Relaxed structures: GaAs0.625P0.375/Al0.5625Ga0.4375As0.9375P0.0625 on GaAs0.6875P0.3125(001)

Each layer is strained to the substrate's lattice, and an alloy is one quasirandom cell.

Bulk GaAs0.625P0.375, strained in its (001) plane (GaAs0.625P0.375), relaxed in r2SCAN+rVV10:
{"group": "Pm", "cell": {"a": 7.897, "b": 7.897, "c": 11.11, "beta": 90.0}, "sites": [["As", "1a", 0.2519, 0, 0.4398], ["As", "1b", 0.2517, 0.5, 0.9353], ["As", "1b", 0.2523, 0.5, 0.4397], ["As", "1b", 0.7479, 0.5, 0.4396], ["As", "2c", 0.5019, 0.2481, 0.1854], ["As", "2c", 0.9979, 0.248, 0.1852], ["As", "2c", 0.9983, 0.2481, 0.6898], ["Ga", "1a", 0.5003, 0, 0.0557], ["Ga", "1a", 0.5063, 0, 0.5671], ["Ga", "1a", 0.9935, 0, 0.5604], ["Ga", "1a", 0.9997, 0, 0.0537], ["Ga", "1b", 0.5004, 0.5, 0.5715], ["Ga", "1b", 0.5064, 0.5, 0.0599], ["Ga", "1b", 0.9933, 0.5, 0.0581], ["Ga", "1b", 0.9999, 0.5, 0.5646], ["Ga", "2c", 0.2507, 0.2497, 0.3114], ["Ga", "2c", 0.256, 0.2436, 0.8115], ["Ga", "2c", 0.7443, 0.2497, 0.8156], ["Ga", "2c", 0.7491, 0.2435, 0.3159], ["P", "1a", 0.252, 0, 0.9353], ["P", "1a", 0.7479, 0, 0.4398], ["P", "1a", 0.7481, 0, 0.9352], ["P", "1b", 0.748, 0.5, 0.9351], ["P", "2c", 0.502, 0.2481, 0.6897]]}

Bulk Al0.5625Ga0.4375As0.9375P0.0625, strained in its (001) plane (9 Al, 15 As, 7 Ga and 1 P atoms), relaxed in r2SCAN+rVV10:
32
Lattice="7.897 0 0 0 7.897 0 0 0 11.409" pbc="T T T"
Al 0.001 0 0.705
Ga 3.946 0 0.712
Al 7.892 3.949 0.696
Ga 3.953 3.95 0.703
As 1.971 0.004 2.138
As 5.926 0.001 2.136
As 1.973 3.947 2.139
As 5.926 3.948 2.138
Al 1.978 1.967 3.581
Al 5.921 1.973 3.567
Ga 1.979 5.932 3.574
Al 5.922 5.925 3.561
As 3.956 1.968 5.008
As 7.891 1.965 5.005
As 3.958 5.928 5.004
As 7.889 5.931 5.002
Al 3.949 3.95 6.424
Al 7.896 3.95 6.419
Ga 3.987 7.894 6.456
Al 7.852 7.895 6.454
As 1.972 0 7.843
As 1.974 3.949 7.846
As 5.922 3.948 7.846
P 5.921 7.895 7.843
Al 5.923 1.929 9.231
Ga 5.92 5.965 9.234
Ga 1.978 1.972 9.274
Ga 1.976 5.926 9.271
As 3.96 1.968 10.685
As 7.886 1.967 10.682
As 3.956 5.93 10.685
As 7.888 5.93 10.682

A superlattice of the two layers (14 Al, 40 As, 34 Ga and 8 P atoms), relaxed in r2SCAN:
96
Lattice="7.897 0 0 0 7.897 0 0 0 33.7808" pbc="T T T"
Ga 3.946 3.948 0.65
Ga 3.946 0.001 0.661
Ga 0.003 3.964 0.667
Ga 0.004 7.881 0.681
As 1.983 3.957 2.077
As 5.915 3.959 2.074
As 1.983 7.888 2.101
As 5.915 7.887 2.097
Ga 1.976 1.986 3.493
Ga 5.921 1.986 3.49
Ga 2.018 5.91 3.527
Ga 5.879 5.911 3.526
As -0.001 1.996 4.911
As 3.949 1.993 4.911
As 0 5.904 4.907
P 3.949 5.902 4.896
Ga 3.949 7.842 6.237
Ga 3.949 4 6.318
Ga 0 7.896 6.289
Ga 0 3.954 6.367
P 1.989 3.966 7.675
P 5.908 3.966 7.675
As 1.991 7.884 7.676
As 5.907 7.884 7.676
Ga 2.025 2.024 9.025
Ga 5.872 2.024 9.025
Ga 1.977 5.878 9.069
Ga 5.92 5.878 9.068
As 0 1.991 10.399
P 3.949 1.993 10.394
P 0 5.903 10.393
P 3.949 5.905 10.394
Ga 3.949 3.951 11.735
Ga -0.001 7.841 11.749
Ga 3.949 7.895 11.698
Ga 0 4.001 11.786
As 1.992 3.966 13.176
As 5.905 3.965 13.178
As 1.992 7.879 13.15
As 5.905 7.879 13.153
Ga 1.976 1.968 14.553
Ga 5.922 1.969 14.558
Ga 2.034 5.928 14.612
Ga 5.862 5.927 14.614
As 0.004 1.972 15.98
As 3.946 1.972 15.98
As 0.002 5.924 15.975
P 3.947 5.925 16.003
Al 0.004 3.954 17.395
Ga 3.943 3.987 17.37
Al 0 7.892 17.392
Ga 3.947 7.86 17.371
As 1.98 3.952 18.824
As 5.916 3.954 18.804
As 1.978 7.895 18.806
As 5.918 7.891 18.804
Al 1.986 1.964 20.242
Al 5.912 1.973 20.222
Ga 1.979 5.935 20.247
Al 5.92 5.924 20.23
As 3.957 1.967 21.668
As 7.888 1.963 21.651
As 3.959 5.927 21.668
As 7.887 5.931 21.664
Al 7.852 0.001 23.102
Al 3.949 3.948 23.078
Al 7.895 3.946 23.067
Ga 3.989 7.894 23.111
As 1.971 0.001 24.488
P 5.923 0 24.488
As 1.972 3.947 24.491
As 5.923 3.946 24.491
Al 5.924 1.929 25.869
Ga 1.978 1.971 25.916
Ga 1.975 5.925 25.912
Ga 5.922 5.966 25.871
As 3.963 1.966 27.317
As 7.884 1.965 27.316
As 3.958 5.93 27.32
As 7.886 5.931 27.316
Ga 3.958 3.947 28.738
Al 7.888 3.948 28.728
Al 0 7.896 28.743
Ga 3.946 0.001 28.751
As 1.969 0.005 30.172
As 5.927 0.003 30.173
As 1.97 3.944 30.155
As 5.929 3.944 30.174
Al 1.97 1.977 31.601
Al 5.929 1.972 31.604
Ga 1.979 5.921 31.586
Al 5.92 5.924 31.586
As 0.003 1.972 33.037
As 3.948 1.972 33.013
As -0.001 5.925 33.009
As 3.951 5.924 33.012
